Relaxed crystal structures

YbSiAs2 (I-42d), relaxed in r2SCAN:
{"group": "I-42d", "cell": {"a": 6.815, "c": 8.071}, "sites": [["Yb", "4a", 0, 0, 0], ["Si", "4b", 0, 0, 0.5], ["As", "8d", 0.3185, 0.25, 0.125]]}

AlSi2As (I-42d), relaxed in r2SCAN:
{"group": "I-42d", "cell": {"a": 5.645, "c": 11.179}, "sites": [["Al", "4a", 0, 0, 0], ["As", "4b", 0, 0, 0.5], ["Si", "8d", 0.256, 0.25, 0.125]]}

PdSiTe2 (I-42d), relaxed in r2SCAN:
{"group": "I-42d", "cell": {"a": 6.087, "c": 11.869}, "sites": [["Pd", "4a", 0, 0, 0], ["Si", "4b", 0, 0, 0.5], ["Te", "8d", 0.2529, 0.25, 0.125]]}

SrSiAs2 (I-42d), relaxed in r2SCAN:
{"group": "I-42d", "cell": {"a": 7.097, "c": 8.086}, "sites": [["Sr", "4a", 0, 0, 0], ["Si", "4b", 0, 0, 0.5], ["As", "8d", 0.3365, 0.25, 0.125]]}
